Relaxed crystal structures

Nd8Ti9O24S6 (C2/m), relaxed in r2SCAN:
{"group": "C2/m", "cell": {"a": 16.402, "b": 5.466, "c": 15.751, "beta": 99.94}, "sites": [["Ti", "2a", 0, 0, 0], ["Ti", "4i", 0.3444, 0, 0.0072], ["Ti", "4i", 0.0393, 0, 0.2393], ["Ti", "4i", 0.3765, 0, 0.2425], ["Ti", "4i", 0.7072, 0, 0.2418], ["Nd", "4i", 0.1881, 0, 0.0969], ["Nd", "4i", 0.2288, 0, 0.3746], ["Nd", "4i", 0.5629, 0, 0.3728], ["Nd", "4i", 0.8954, 0, 0.3727], ["O", "8j", 0.087, 0.2397, 0.0035], ["O", "4e", 0.25, 0.25, 0], ["O", "4i", 0.0334, 0, 0.1278], ["O", "4i", 0.3447, 0, 0.1295], ["O", "4i", 0.6879, 0, 0.1287], ["O", "8j", 0.1293, 0.2461, 0.2686], ["O", "8j", 0.2933, 0.2455, 0.268], ["O", "8j", 0.4617, 0.25, 0.269], ["S", "4i", 0.0715, 0, 0.4309], ["S", "4i", 0.4053, 0, 0.4293], ["S", "4i", 0.7385, 0, 0.4301]]}

Nd2Ti3O9 (Pnma), relaxed in r2SCAN:
{"group": "Pbnm", "cell": {"a": 16.237, "b": 5.51, "c": 7.653}, "sites": [["Ti", "4b", 0, 0.5, 0], ["Ti", "8d", 0.3448, 0.5053, 0.0003], ["Nd", "4c", 0.3302, 0.0306, 0.25], ["Nd", "4c", 0.6648, 0.027, 0.25], ["O", "4c", 0.0199, 0.4798, 0.25], ["O", "4c", 0.3477, 0.4828, 0.25], ["O", "4c", 0.6897, 0.5035, 0.25], ["O", "8d", 0.2382, 0.2706, 0.0322], ["O", "8d", 0.5777, 0.2662, 0.0423], ["O", "8d", 0.9, 0.3014, 0.0206]]}

Nd14Ti15O39S12 (C2), relaxed in r2SCAN:
{"group": "C2", "cell": {"a": 16.38, "b": 5.461, "c": 27.138, "beta": 89.97}, "sites": [["Ti", "2a", 0, 0.02, 0], ["Ti", "4c", 0.3433, 0.0142, 0.0041], ["Ti", "4c", 0.9995, -0.0047, 0.1369], ["Ti", "4c", 0.3363, -0.0052, 0.1387], ["Ti", "4c", 0.6669, -0.0058, 0.1384], ["Ti", "4c", 0.1667, -0.0059, 0.4339], ["Ti", "4c", 0.5001, -0.0059, 0.4339], ["Ti", "4c", 0.8334, -0.0059, 0.4339], ["Nd", "4c", 0.1717, 0.0055, 0.0558], ["Nd", "4c", 0.1666, -0.0059, 0.2145], ["Nd", "4c", 0.5009, -0.0058, 0.2134], ["Nd", "4c", 0.8334, -0.0059, 0.2132], ["Nd", "4c", 0, -0.0059, 0.3587], ["Nd", "4c", 0.3335, -0.0059, 0.3588], ["Nd", "4c", 0.6668, -0.0058, 0.3589], ["O", "4c", 0.0873, 0.236, 0.0011], ["O", "4c", 0.0855, 0.7577, 0.0032], ["O", "4c", 0.252, 0.2372, -0.0015], ["O", "4c", 0.0123, 1.0011, 0.0732], ["O", "4c", 0.3231, 0.9987, 0.0741], ["O", "4c", 0.6664, 0.9829, 0.0737], ["O", "4c", 0.0847, 0.24, 0.1542], ["O", "4c", 0.0847, 0.7478, 0.1533], ["O", "4c", 0.2486, 0.2391, 0.1537], ["O", "4c", 0.2488, 0.7481, 0.1531], ["O", "4c", 0.417, 0.2445, 0.1539], ["O", "4c", 0.4169, 0.7444, 0.154], ["O", "4c", 0.0834, 0.2442, 0.4181], ["O", "4c", 0.0834, 0.7441, 0.4181], ["O", "4c", 0.2501, 0.2442, 0.4181], ["O", "4c", 0.2501, 0.7442, 0.4181], ["O", "4c", 0.4167, 0.2441, 0.418], ["O", "4c", 0.4167, 0.7442, 0.418], ["O", "2b", 0, 0.4941, 0.5], ["O", "4c", 0.1666, -0.0059, 0.5], ["S", "4c", -0.0003, -0.006, 0.2465], ["S", "4c", 0.3339, -0.006, 0.2457], ["S", "4c", 0.6671, -0.0056, 0.2463], ["S", "4c", 0.1669, -0.0058, 0.3265], ["S", "4c", 0.5002, -0.0059, 0.3263], ["S", "4c", 0.8333, -0.0059, 0.3262]]}

Nd14Ti15O39S12 (Cmm2), relaxed in r2SCAN:
{"group": "Cmm2", "cell": {"a": 16.286, "b": 5.432, "c": 27.562}, "sites": [["Ti", "2a", 0, 0, 0.9945], ["Ti", "4d", 0.3399, 0, 0.9936], ["Ti", "2a", 0, 0, 0.1437], ["Ti", "4d", 0.334, 0, 0.1468], ["Ti", "2a", 0, 0, 0.8643], ["Ti", "4d", 0.3334, 0, 0.8638], ["Ti", "2b", 0, 0.5, 0.4401], ["Ti", "4d", 0.1667, 0, 0.4401], ["Ti", "2b", 0, 0.5, 0.5703], ["Ti", "4d", 0.1667, 0, 0.5703], ["Nd", "4d", 0.1647, 0, 0.0604], ["Nd", "2b", 0, 0.5, 0.2201], ["Nd", "4d", 0.1666, 0, 0.2219], ["Nd", "2b", 0, 0.5, 0.7887], ["Nd", "4d", 0.1666, 0, 0.7888], ["Nd", "2a", 0, 0, 0.3647], ["Nd", "4d", 0.3335, 0, 0.365], ["Nd", "2a", 0, 0, 0.6449], ["Nd", "4d", 0.3333, 0, 0.6449], ["O", "8f", 0.0866, 0.2419, 0.0074], ["O", "4c", 0.25, 0.25, 0.0111], ["O", "2a", 0, 0, 0.0812], ["O", "4d", 0.3216, 0, 0.0835], ["O", "2a", 0, 0, 0.9289], ["O", "4d", 0.3342, 0, 0.9283], ["O", "8f", 0.0849, 0.2463, 0.16], ["O", "4c", 0.25, 0.25, 0.1621], ["O", "8f", 0.0832, 0.2498, 0.8471], ["O", "4c", 0.25, 0.25, 0.8471], ["O", "8f", 0.0833, 0.25, 0.4232], ["O", "4c", 0.25, 0.25, 0.4233], ["O", "8f", 0.0833, 0.25, 0.5856], ["O", "4c", 0.25, 0.25, 0.5856], ["O", "2b", 0, 0.5, 0.5046], ["O", "4d", 0.1666, 0, 0.5047], ["S", "2a", 0, 0, 0.2526], ["S", "4d", 0.3342, 0, 0.2528], ["S", "2a", 0, 0, 0.7552], ["S", "4d", 0.3333, 0, 0.7554], ["S", "2b", 0, 0.5, 0.3313], ["S", "4d", 0.1669, 0, 0.3316], ["S", "2b", 0, 0.5, 0.6762], ["S", "4d", 0.1667, 0, 0.6762]]}

Nd14Ti15O39S12 (Pmm2), relaxed in r2SCAN:
{"group": "Pmm2", "cell": {"a": 11.557, "b": 3.836, "c": 27.554}, "sites": [["Ti", "1a", 0, 0, 0.993], ["Ti", "2e", 0.345, 0, 0.9975], ["Ti", "1a", 0, 0, 0.1523], ["Ti", "2e", 0.3352, 0, 0.1465], ["Ti", "1a", 0, 0, 0.8634], ["Ti", "2e", 0.3337, 0, 0.8673], ["Ti", "1d", 0.5, 0.5, 0.4426], ["Ti", "2f", 0.1668, 0.5, 0.4426], ["Ti", "1d", 0.5, 0.5, 0.5729], ["Ti", "2f", 0.1667, 0.5, 0.5728], ["Nd", "2f", 0.1701, 0.5, 0.0628], ["Nd", "1d", 0.5, 0.5, 0.2221], ["Nd", "2f", 0.169, 0.5, 0.2248], ["Nd", "1d", 0.5, 0.5, 0.7917], ["Nd", "2f", 0.1686, 0.5, 0.7906], ["Nd", "1a", 0, 0, 0.3676], ["Nd", "2e", 0.3338, 0, 0.3674], ["Nd", "1a", 0, 0, 0.6471], ["Nd", "2e", 0.3334, 0, 0.6471], ["O", "1b", 0, 0.5, 0.0127], ["O", "2f", 0.3221, 0.5, 0.0095], ["O", "2e", 0.1588, 0, 0.0123], ["O", "1c", 0.5, 0, 0.006], ["O", "1a", 0, 0, 0.0879], ["O", "2e", 0.3077, 0, 0.0842], ["O", "1a", 0, 0, 0.9286], ["O", "2e", 0.3328, 0, 0.9313], ["O", "1b", 0, 0.5, 0.1641], ["O", "2f", 0.3298, 0.5, 0.1622], ["O", "2e", 0.1663, 0, 0.1648], ["O", "1c", 0.5, 0, 0.1619], ["O", "1b", 0, 0.5, 0.8481], ["O", "2f", 0.3333, 0.5, 0.8495], ["O", "2e", 0.167, 0, 0.8487], ["O", "1c", 0.5, 0, 0.85], ["O", "1b", 0, 0.5, 0.4256], ["O", "2f", 0.3333, 0.5, 0.4258], ["O", "2e", 0.1666, 0, 0.4255], ["O", "1c", 0.5, 0, 0.4257], ["O", "1b", 0, 0.5, 0.5879], ["O", "2f", 0.3331, 0.5, 0.5878], ["O", "2e", 0.1665, 0, 0.588], ["O", "1c", 0.5, 0, 0.5879], ["O", "1d", 0.5, 0.5, 0.5071], ["O", "2f", 0.1665, 0.5, 0.507], ["S", "1a", 0, 0, 0.2551], ["S", "2e", 0.3358, 0, 0.255], ["S", "1a", 0, 0, 0.758], ["S", "2e", 0.3346, 0, 0.757], ["S", "1d", 0.5, 0.5, 0.3339], ["S", "2f", 0.1669, 0.5, 0.3339], ["S", "1d", 0.5, 0.5, 0.6778], ["S", "2f", 0.1665, 0.5, 0.6783]]}
